Relaxed crystal structures

Li2CuP (F-43m), relaxed in r2SCAN:
{"group": "F-43m", "cell": {"a": 5.743}, "sites": [["Li", "4a", 0, 0, 0], ["Li", "4c", 0.25, 0.25, 0.25], ["Cu", "4b", 0.5, 0.5, 0.5], ["P", "4d", 0.75, 0.75, 0.75]]}

Li2AuP (Cmcm), relaxed in r2SCAN:
{"group": "Cmcm", "cell": {"a": 7.601, "b": 6.234, "c": 5.642}, "sites": [["Li", "8g", 0.1848, 0.6536, 0.25], ["Au", "4a", 0, 0, 0], ["P", "4c", 0, 0.3099, 0.25]]}
